Relaxed crystal structures

Y6Al3O2 (I4/mmm), relaxed in r2SCAN+rVV10:
{"group": "I4/mmm", "cell": {"a": 4.64, "c": 23.792}, "sites": [["Y", "4e", 0, 0, 0.3034], ["Y", "8g", 0, 0.5, 0.0834], ["Al", "2a", 0, 0, 0], ["Al", "4e", 0, 0, 0.1725], ["O", "4e", 0, 0, 0.4002]]}

Y6Tl3O2 (I4/mmm), relaxed in r2SCAN+rVV10:
{"group": "I4/mmm", "cell": {"a": 4.667, "c": 24.356}, "sites": [["Y", "4e", 0, 0, 0.3031], ["Y", "8g", 0, 0.5, 0.0845], ["Tl", "2a", 0, 0, 0], ["Tl", "4e", 0, 0, 0.1756], ["O", "4e", 0, 0, 0.3992]]}

Y6Ga3O2 (I4/mmm), relaxed in r2SCAN+rVV10:
{"group": "I4/mmm", "cell": {"a": 4.605, "c": 23.004}, "sites": [["Y", "4e", 0, 0, 0.2994], ["Y", "8g", 0, 0.5, 0.083], ["Ga", "2a", 0, 0, 0], ["Ga", "4e", 0, 0, 0.1711], ["O", "4e", 0, 0, 0.3998]]}

Sc6In3O2 (I4/mmm), relaxed in r2SCAN+rVV10:
{"group": "I4/mmm", "cell": {"a": 4.32, "c": 23.534}, "sites": [["Sc", "4e", 0, 0, 0.3076], ["Sc", "8g", 0, 0.5, 0.0869], ["In", "2a", 0, 0, 0], ["In", "4e", 0, 0, 0.1795], ["O", "4e", 0, 0, 0.4001]]}

Sc6Ga3O2 (I4/mmm), relaxed in r2SCAN+rVV10:
{"group": "I4/mmm", "cell": {"a": 4.26, "c": 21.729}, "sites": [["Sc", "4e", 0, 0, 0.3029], ["Sc", "8g", 0, 0.5, 0.0829], ["Ga", "2a", 0, 0, 0], ["Ga", "4e", 0, 0, 0.174], ["O", "4e", 0, 0, 0.4017]]}
